Relaxed structures: Pnma ZrGe(010) on Pnma HfSi(001)

2 cells of ZrGe(010) on 3 of HfSi(001), with [100] along [100]; the film is strained by +4.5% and −3.2% in the plane and +0.5% along its normal. The learned potential PET-MAD placed the film on the substrate, for up to three pairs of terminations. DFT then relaxed up to 6 Å on each side of the interface, with the rest of the substrate held and the rest of the film rigid, and the same atoms of each slab alone.

The interface (24 Ge, 30 Hf, 30 Si and 24 Zr atoms), relaxed in r2SCAN+rVV10:
108
Lattice="0 6.8534 0 -11.2826 0 0 0 0 38.4" pbc="T T F"
Si -8.462 0.242 7.028
Si -4.702 0.242 7.028
Si -0.941 0.242 7.028
Hf -10.345 2.042 7.135
Hf -6.584 2.042 7.135
Hf -2.823 2.042 7.135
Si -8.462 3.749 8.058
Si -4.701 3.749 8.058
Si -0.941 3.749 8.058
Hf -10.344 5.686 8.274
Hf -6.583 5.686 8.274
Hf -2.822 5.686 8.274
Hf -8.463 1.23 9.615
Hf -4.702 1.23 9.615
Hf -0.941 1.23 9.615
Si -10.343 3.162 9.635
Si -6.582 3.162 9.635
Si -2.821 3.162 9.635
Si -10.343 6.571 10.827
Si -6.582 6.571 10.827
Si -2.821 6.571 10.827
Hf -8.462 4.644 10.865
Hf -4.701 4.644 10.865
Hf -0.94 4.644 10.865
Hf -10.342 2.225 12.187
Hf -6.582 2.225 12.187
Hf -2.821 2.225 12.187
Si -8.462 0.294 12.259
Si -4.701 0.294 12.259
Si -0.94 0.294 12.259
Si -8.462 3.721 13.415
Si -4.701 3.721 13.415
Si -0.94 3.721 13.415
Hf -10.342 5.652 13.487
Hf -6.582 5.652 13.487
Hf -2.821 5.652 13.487
Hf -8.475 1.175 14.78
Hf -4.725 1.181 14.834
Hf -0.978 1.177 14.792
Si -10.367 3.12 14.85
Si -6.596 3.135 14.855
Si -2.838 3.14 14.857
Si -10.376 6.535 16.01
Si -6.587 6.504 16.025
Hf -8.506 4.576 16.119
Hf -0.959 4.609 16.13
Si -2.863 6.535 16.073
Hf -4.726 4.582 16.171
Si -8.498 0.2 17.355
Si -0.957 0.273 17.434
Hf -10.405 2.278 17.385
Hf -6.739 2.258 17.355
Hf -2.777 2.258 17.354
Si -4.808 0.326 17.57
Hf -10.381 5.65 18.736
Si -4.71 3.591 18.774
Si -8.58 3.704 18.825
Si -0.94 3.697 18.806
Hf -6.624 5.492 18.776
Hf -2.86 5.723 18.81
Ge -8.923 1.304 19.508
Ge -3.314 1.632 19.846
Zr -0.632 1.176 19.935
Zr -5.99 1.318 20.088
Zr -10.322 3.474 21.303
Ge -0.676 5.786 21.359
Zr -4.709 3.58 21.641
Ge -6.328 5.925 21.59
Ge -7.561 2.792 21.709
Ge -1.876 2.794 21.668
Zr -9.008 6.816 21.772
Zr -3.347 6.852 21.889
Zr -6.226 1.111 23.619
Zr -0.568 1.061 23.565
Ge -9.177 2.002 23.566
Ge -10.338 5.33 23.579
Ge -3.498 2.006 23.653
Zr -7.625 4.56 23.726
Zr -1.935 4.559 23.656
Ge -4.695 5.394 23.685
Zr -9.016 0.052 25.593
Zr -3.374 0.052 25.593
Ge -7.408 2.614 25.594
Ge -1.767 2.614 25.594
Zr -10.357 3.481 25.594
Zr -4.716 3.481 25.594
Ge -6.323 6.04 25.593
Ge -0.682 6.04 25.593
Zr -6.154 1.114 27.514
Zr -0.512 1.114 27.514
Ge -9.085 1.985 27.528
Ge -3.444 1.985 27.528
Ge -10.277 5.38 27.53
Ge -4.635 5.38 27.53
Zr -7.535 4.522 27.597
Zr -1.894 4.522 27.597
Zr -10.462 3.42 29.378
Zr -4.821 3.42 29.378
Zr -8.996 6.851 29.407
Zr -3.355 6.851 29.407
Ge -7.537 2.452 29.639
Ge -1.896 2.452 29.639
Ge -6.215 6.312 29.667
Ge -0.574 6.312 29.667
Zr -7.627 4.62 31.134
Zr -1.986 4.62 31.134
Ge -10.399 5.234 31.45
Ge -4.757 5.234 31.45

The strained slab of Pnma ZrGe(010) alone (24 Ge and 24 Zr atoms), relaxed in r2SCAN+rVV10:
48
Lattice="0 6.8534 0 -11.2826 0 0 0 0 25.6" pbc="T T F"
Ge -9.137 1.793 6.935
Ge -3.495 1.793 6.934
Zr -6.263 1.163 7.249
Zr -0.622 1.163 7.249
Ge -7.669 2.918 8.663
Ge -2.028 2.918 8.664
Ge -6.375 5.869 8.753
Ge -0.733 5.869 8.753
Zr -10.546 3.395 8.942
Zr -4.904 3.395 8.942
Zr -9.092 0.015 9.013
Zr -3.451 0.015 9.013
Zr -6.389 1.084 10.794
Zr -0.748 1.084 10.794
Ge -10.479 5.391 10.839
Ge -4.838 5.391 10.839
Ge -9.278 1.957 10.866
Ge -3.637 1.957 10.866
Zr -7.757 4.52 10.863
Zr -2.115 4.52 10.863
Zr -9.194 0.033 12.799
Zr -3.553 0.033 12.799
Ge -7.586 2.596 12.801
Ge -1.945 2.596 12.801
Zr -10.536 3.463 12.801
Zr -4.894 3.463 12.801
Ge -6.502 6.021 12.8
Ge -0.86 6.021 12.8
Zr -6.332 1.095 14.721
Zr -0.691 1.095 14.721
Ge -9.264 1.966 14.735
Ge -3.622 1.966 14.735
Ge -10.455 5.361 14.737
Ge -4.814 5.361 14.737
Zr -7.713 4.503 14.804
Zr -2.072 4.503 14.804
Zr -10.64 3.402 16.585
Zr -4.999 3.402 16.585
Zr -9.174 6.833 16.614
Zr -3.533 6.833 16.614
Ge -7.715 2.434 16.846
Ge -2.074 2.434 16.846
Ge -6.394 6.294 16.874
Ge -0.752 6.294 16.874
Zr -7.805 4.602 18.341
Zr -2.164 4.602 18.341
Ge -10.577 5.216 18.657
Ge -4.936 5.216 18.657

The interface (24 Ge, 30 Hf, 30 Si and 24 Zr atoms), relaxed in r2SCAN+rVV10:
108
Lattice="0 6.8534 0 -11.2826 0 0 0 0 38.4" pbc="T T F"
Si -8.462 0.242 7.455
Si -4.702 0.242 7.455
Si -0.941 0.242 7.455
Hf -10.345 2.042 7.562
Hf -6.584 2.042 7.562
Hf -2.823 2.042 7.562
Si -8.462 3.749 8.485
Si -4.701 3.749 8.485
Si -0.941 3.749 8.485
Hf -10.344 5.686 8.701
Hf -6.583 5.686 8.701
Hf -2.822 5.686 8.701
Hf -8.463 1.23 10.042
Hf -4.702 1.23 10.042
Hf -0.941 1.23 10.042
Si -10.343 3.162 10.062
Si -6.582 3.162 10.062
Si -2.821 3.162 10.062
Hf -8.462 4.644 11.292
Hf -4.701 4.644 11.292
Hf -0.94 4.644 11.292
Si -10.343 6.571 11.254
Si -6.582 6.571 11.254
Si -2.821 6.571 11.254
Hf -10.342 2.225 12.614
Hf -6.582 2.225 12.614
Hf -2.821 2.225 12.614
Si -8.462 0.294 12.686
Si -4.701 0.294 12.686
Si -0.94 0.294 12.686
Si -8.462 3.721 13.842
Si -4.701 3.721 13.842
Si -0.94 3.721 13.842
Hf -10.342 5.652 13.914
Hf -6.582 5.652 13.914
Hf -2.821 5.652 13.914
Hf -4.724 1.202 15.244
Hf -0.925 1.201 15.185
Hf -8.462 1.196 15.271
Si -10.342 3.137 15.309
Si -6.59 3.133 15.341
Si -2.825 3.136 15.276
Hf -0.947 4.674 16.45
Si -2.829 6.589 16.395
Hf -8.472 4.635 16.536
Si -10.335 6.575 16.485
Si -6.592 6.571 16.521
Hf -4.707 4.615 16.557
Hf -2.809 2.205 17.754
Hf -10.396 2.266 17.837
Si -0.921 0.352 17.861
Hf -6.588 2.231 17.923
Si -4.723 0.343 18.02
Si -8.516 0.274 18.07
Si -1.076 3.685 18.937
Hf -2.781 5.707 18.882
Si -8.507 3.681 19.026
Hf -6.515 5.549 19.138
Si -4.464 3.607 19.166
Hf -10.508 5.566 19.198
Zr -4.094 1.044 20.79
Zr -9.313 1.058 20.84
Ge -1.235 0.064 20.914
Ge -11.061 3.292 20.957
Ge -5.78 3.4 21.118
Ge -6.739 0.231 21.231
Zr -2.535 4.139 21.231
Zr -8.341 4.414 21.485
Zr -1.224 1.943 23.047
Zr -11.105 5.398 22.98
Ge -2.787 6.29 22.959
Ge -9.586 2.771 23.149
Ge -3.975 2.779 23.067
Zr -5.463 5.429 23.091
Zr -6.877 2.026 23.214
Ge -8.43 6.415 23.158
Ge -1.081 0.027 25.002
Zr -3.98 0.916 25.04
Ge -11.248 3.504 25.005
Zr -2.649 4.352 25.013
Ge -6.668 0.063 25.073
Zr -9.706 0.929 25.107
Ge -5.545 3.519 25.06
Zr -8.279 4.365 25.057
Zr -6.819 1.99 26.999
Zr -1.178 1.99 26.999
Ge -9.505 2.849 27.012
Ge -3.864 2.849 27.012
Zr -11.074 5.418 26.997
Zr -5.433 5.418 26.997
Ge -8.385 6.277 27.01
Ge -2.744 6.277 27.01
Ge -6.695 0.074 28.928
Ge -1.054 0.074 28.928
Ge -11.194 3.499 28.924
Ge -5.552 3.499 28.924
Zr -9.619 0.934 28.984
Zr -3.977 0.934 28.984
Zr -8.273 4.362 28.981
Zr -2.631 4.362 28.981
Zr -6.946 2.043 30.736
Zr -1.305 2.043 30.736
Zr -10.95 5.46 30.738
Zr -5.308 5.46 30.738
Ge -9.825 2.886 31.016
Ge -4.183 2.886 31.016
Ge -8.061 6.312 31.021
Ge -2.42 6.312 31.021

The strained slab of Pnma ZrGe(010) alone (24 Ge and 24 Zr atoms), relaxed in r2SCAN+rVV10:
48
Lattice="0 6.8534 0 -11.2826 0 0 0 0 23.04" pbc="T T F"
Ge -7.023 0.057 6.528
Ge -1.382 0.057 6.528
Ge -10.917 3.484 6.528
Ge -5.276 3.484 6.528
Zr -9.768 0.894 6.803
Zr -4.127 0.894 6.803
Zr -8.172 4.321 6.803
Zr -2.531 4.321 6.803
Zr -6.854 2.016 8.525
Zr -1.213 2.016 8.525
Zr -11.086 5.442 8.526
Zr -5.445 5.442 8.526
Ge -9.558 2.854 8.622
Ge -3.917 2.854 8.622
Ge -8.382 6.281 8.622
Ge -2.741 6.281 8.622
Ge -6.723 0.093 10.515
Ge -1.082 0.093 10.515
Zr -9.675 0.931 10.542
Zr -4.034 0.931 10.542
Ge -11.217 3.519 10.516
Ge -5.576 3.519 10.516
Zr -8.265 4.357 10.543
Zr -2.624 4.357 10.543
Zr -6.843 2.014 12.482
Zr -1.201 2.014 12.482
Ge -9.529 2.872 12.495
Ge -3.888 2.872 12.495
Zr -11.098 5.441 12.48
Zr -5.457 5.441 12.48
Ge -8.409 6.3 12.493
Ge -2.767 6.3 12.493
Ge -6.719 0.097 14.411
Ge -1.077 0.097 14.411
Ge -11.217 3.522 14.407
Ge -5.576 3.522 14.407
Zr -9.642 0.957 14.467
Zr -4.001 0.957 14.467
Zr -8.296 4.385 14.464
Zr -2.655 4.385 14.464
Zr -6.97 2.066 16.219
Zr -1.328 2.066 16.219
Zr -10.973 5.484 16.221
Zr -5.332 5.484 16.221
Ge -9.848 2.909 16.499
Ge -4.207 2.909 16.499
Ge -8.084 6.335 16.504
Ge -2.443 6.335 16.504
